Relaxed structures: Pmn21 TaIrTe4(001) on P63/mmc Ti(0001)

3 cells of TaIrTe4(001) on 20 of Ti(0001), with [100] along [11-20]; the film is strained by +3.8% and −0.2% in the plane and −1.6% along its normal. The learned potential PET-MAD placed the film on the substrate, for up to three pairs of terminations. DFT then relaxed up to 6 Å on each side of the interface, with the rest of the substrate held and the rest of the film rigid, and the same atoms of each slab alone.

The interface (12 Ir, 12 Ta, 48 Te and 100 Ti atoms), relaxed in r2SCAN+rVV10:
172
Lattice="-11.72 0 0 4.395 -12.6873 0 0 0 34.56" pbc="T T F"
Ti -5.869 -11.84 6.534
Ti -2.939 -11.84 6.534
Ti -0.009 -11.84 6.534
Ti 2.921 -11.84 6.534
Ti -7.334 -9.303 6.534
Ti -4.404 -9.303 6.534
Ti -1.474 -9.303 6.534
Ti 1.456 -9.303 6.534
Ti -8.799 -6.765 6.534
Ti -5.869 -6.765 6.534
Ti -2.939 -6.765 6.534
Ti -0.009 -6.765 6.534
Ti -7.334 -4.228 6.534
Ti -4.404 -4.228 6.534
Ti -1.474 -4.228 6.534
Ti 1.456 -4.228 6.534
Ti -8.799 -1.69 6.534
Ti -5.869 -1.69 6.534
Ti -2.939 -1.69 6.534
Ti -0.009 -1.69 6.534
Ti -7.325 -10.997 8.705
Ti -4.395 -10.997 8.705
Ti -1.465 -10.997 8.705
Ti 1.465 -10.997 8.705
Ti -5.86 -8.459 8.705
Ti -2.93 -8.459 8.705
Ti 0 -8.459 8.705
Ti 2.93 -8.459 8.705
Ti -7.325 -5.922 8.705
Ti -4.395 -5.922 8.705
Ti -1.465 -5.922 8.705
Ti 1.465 -5.922 8.705
Ti -8.79 -3.384 8.705
Ti -5.86 -3.384 8.705
Ti -2.93 -3.384 8.705
Ti 0 -3.384 8.705
Ti -10.255 -0.847 8.705
Ti -7.325 -0.847 8.705
Ti -4.395 -0.847 8.705
Ti -1.465 -0.847 8.705
Ti -5.86 -11.841 11.064
Ti -2.93 -11.841 11.064
Ti 0 -11.841 11.064
Ti 2.93 -11.841 11.064
Ti -7.325 -9.304 11.064
Ti -4.395 -9.304 11.064
Ti -1.465 -9.304 11.064
Ti 1.465 -9.304 11.064
Ti -8.79 -6.766 11.064
Ti -5.86 -6.766 11.064
Ti -2.93 -6.766 11.064
Ti 0 -6.766 11.064
Ti -7.325 -4.229 11.064
Ti -4.395 -4.229 11.064
Ti -1.465 -4.229 11.064
Ti 1.465 -4.229 11.064
Ti -8.79 -1.692 11.064
Ti -5.86 -1.692 11.064
Ti -2.93 -1.692 11.064
Ti 0 -1.692 11.064
Ti -5.806 -8.572 13.208
Ti -8.66 -8.318 13.204
Ti -1.531 -0.84 13.208
Ti -7.276 -11.104 13.254
Ti 1.45 -11.091 13.276
Ti -0.11 -8.391 13.312
Ti -2.982 -8.346 13.449
Ti 1.443 -6.009 13.432
Ti -4.367 -5.896 13.388
Ti -7.419 -5.778 13.424
Ti 0.017 -3.512 13.402
Ti -2.809 -3.306 13.382
Ti -10.103 -0.834 13.391
Ti -4.284 -10.993 13.466
Ti -1.449 -10.975 13.523
Ti -8.78 -3.312 13.521
Ti -4.439 -0.888 13.541
Ti -1.56 -5.873 13.563
Ti -5.931 -3.304 13.559
Ti -7.278 -0.772 13.656
Ti 1.523 -9.277 15.134
Ti -7.368 -9.401 15.299
Ti -5.955 -6.967 15.301
Ti -0.016 -1.613 15.301
Ti 2.989 -11.872 15.421
Ti -4.246 -4.143 15.505
Ti -5.849 -11.818 15.614
Ti -4.499 -9.24 15.572
Ti -1.519 -9.203 15.638
Ti -8.825 -6.918 15.639
Ti -2.772 -1.57 15.597
Ti -0.05 -6.782 15.723
Ti -10.196 -4.312 15.658
Ti 0.091 -11.717 15.757
Ti -1.439 -4.166 15.793
Ti -3.019 -6.688 15.884
Ti -7.344 -4.33 15.862
Ti -8.795 -1.674 15.901
Ti -2.944 -11.704 15.98
Ti -5.788 -1.596 15.976
Te -5.347 -5.637 17.527
Te 0.646 -9.203 17.579
Te 0.481 -2.473 17.741
Te -7.057 -8.887 17.89
Te -3.154 -9.003 17.994
Te -3.464 -2.76 17.96
Te 2.717 -12.192 18.122
Te -9.237 -5.715 18.111
Te -7.38 -2.702 18.106
Te -1.096 -12.319 18.242
Te -4.962 -12.162 18.238
Te -1.307 -5.841 18.2
Ir -7.043 -11.011 19.599
Ta -0.922 -8.454 19.625
Ta 2.37 -8.386 19.552
Ta -5.251 -7.482 19.563
Ir -9.399 -1.778 19.604
Ir -1.423 -1.746 19.551
Ir -2.99 -11.084 19.657
Ir 0.825 -10.973 19.687
Ta -3.838 -4.899 19.735
Ir -5.394 -1.947 19.704
Ta -6.747 -4.934 19.788
Ta 0.569 -4.209 19.772
Te -5.032 -9.987 21.011
Te -7.393 -0.685 21.019
Te -3.432 -0.669 20.953
Te -11.293 -0.578 20.96
Te 0.71 -6.821 21.125
Te -3.045 -7.125 21.211
Te 2.78 -10.322 21.346
Te -7.292 -7.137 21.331
Te -9.002 -3.768 21.344
Te -1.591 -3.743 21.308
Te -1.111 -10.377 21.461
Te -5.28 -3.735 21.726
Te -9.066 -6.304 24.393
Te -5.16 -6.304 24.393
Te -1.253 -6.304 24.393
Te -9.314 -0.179 24.423
Te -5.407 -0.179 24.423
Te -1.501 -0.179 24.423
Te -7.001 -9.538 24.849
Te -3.094 -9.538 24.849
Te 0.812 -9.538 24.849
Te -7.261 -3.221 25.03
Te -3.354 -3.221 25.03
Te 0.553 -3.221 25.03
Ta -7.112 -6.952 26.238
Ta -3.205 -6.952 26.238
Ta 0.702 -6.952 26.238
Ir -11.251 -0.819 26.223
Ir -7.345 -0.819 26.223
Ir -3.438 -0.819 26.223
Ta -5.026 -11.024 26.325
Ta -1.119 -11.024 26.325
Ta 2.788 -11.024 26.325
Ir -9.204 -4.453 26.364
Ir -5.298 -4.453 26.364
Ir -1.391 -4.453 26.364
Te -9.287 -2.046 27.598
Te -5.381 -2.046 27.598
Te -1.474 -2.046 27.598
Te -5.137 -8.434 27.726
Te -1.23 -8.434 27.726
Te 2.676 -8.434 27.726
Te -6.98 -11.654 28.182
Te -3.074 -11.654 28.182
Te 0.833 -11.654 28.182
Te -7.232 -5.132 28.156
Te -3.325 -5.132 28.156
Te 0.582 -5.132 28.156

The strained slab of Pmn21 TaIrTe4(001) alone (12 Ir, 12 Ta and 48 Te atoms), relaxed in r2SCAN+rVV10:
72
Lattice="-11.72 0 0 4.395 -12.6873 0 0 0 24" pbc="T T F"
Te -7.071 -8.855 6.764
Te -3.165 -8.855 6.764
Te 0.742 -8.855 6.764
Te -7.331 -2.274 6.911
Te -3.424 -2.274 6.911
Te 0.483 -2.274 6.911
Te -9.127 -5.573 7.318
Te -5.221 -5.573 7.318
Te -1.314 -5.573 7.318
Te -4.968 -11.898 7.413
Te -1.061 -11.898 7.413
Te 2.846 -11.898 7.413
Ta -5.115 -8.203 8.628
Ta -1.207 -8.203 8.628
Ta 2.699 -8.203 8.628
Ir -9.305 -1.594 8.692
Ir -5.398 -1.594 8.693
Ir -1.491 -1.594 8.693
Ir -6.929 -10.667 8.755
Ir -3.023 -10.667 8.755
Ir 0.884 -10.667 8.755
Ta -7.21 -4.09 8.827
Ta -3.303 -4.09 8.828
Ta 0.604 -4.09 8.827
Te -11.265 -0.357 10.029
Te -7.358 -0.356 10.029
Te -3.451 -0.357 10.029
Te -7.099 -6.713 10.103
Te -3.192 -6.713 10.103
Te 0.714 -6.713 10.103
Te -4.995 -10.011 10.554
Te -1.089 -10.01 10.554
Te 2.818 -10.011 10.554
Te -9.159 -3.416 10.676
Te -5.253 -3.417 10.676
Te -1.345 -3.417 10.676
Te -9.026 -6.27 13.368
Te -5.119 -6.27 13.368
Te -1.212 -6.27 13.368
Te -9.274 -0.145 13.398
Te -5.367 -0.145 13.398
Te -1.46 -0.145 13.398
Te -6.96 -9.504 13.824
Te -3.054 -9.504 13.824
Te 0.853 -9.504 13.824
Te -7.22 -3.187 14.005
Te -3.313 -3.187 14.005
Te 0.593 -3.187 14.005
Ta -7.071 -6.918 15.213
Ta -3.164 -6.918 15.213
Ta 0.742 -6.918 15.213
Ir -11.211 -0.785 15.199
Ir -7.304 -0.785 15.199
Ir -3.397 -0.785 15.199
Ta -4.985 -10.99 15.3
Ta -1.078 -10.99 15.3
Ta 2.828 -10.99 15.3
Ir -9.164 -4.418 15.339
Ir -5.257 -4.418 15.339
Ir -1.35 -4.418 15.339
Te -9.247 -2.012 16.574
Te -5.34 -2.012 16.574
Te -1.433 -2.012 16.574
Te -5.096 -8.4 16.701
Te -1.19 -8.4 16.701
Te 2.717 -8.4 16.701
Te -7.191 -5.097 17.131
Te -3.284 -5.097 17.131
Te 0.622 -5.097 17.131
Te -6.94 -11.62 17.158
Te -3.033 -11.62 17.158
Te 0.874 -11.62 17.158
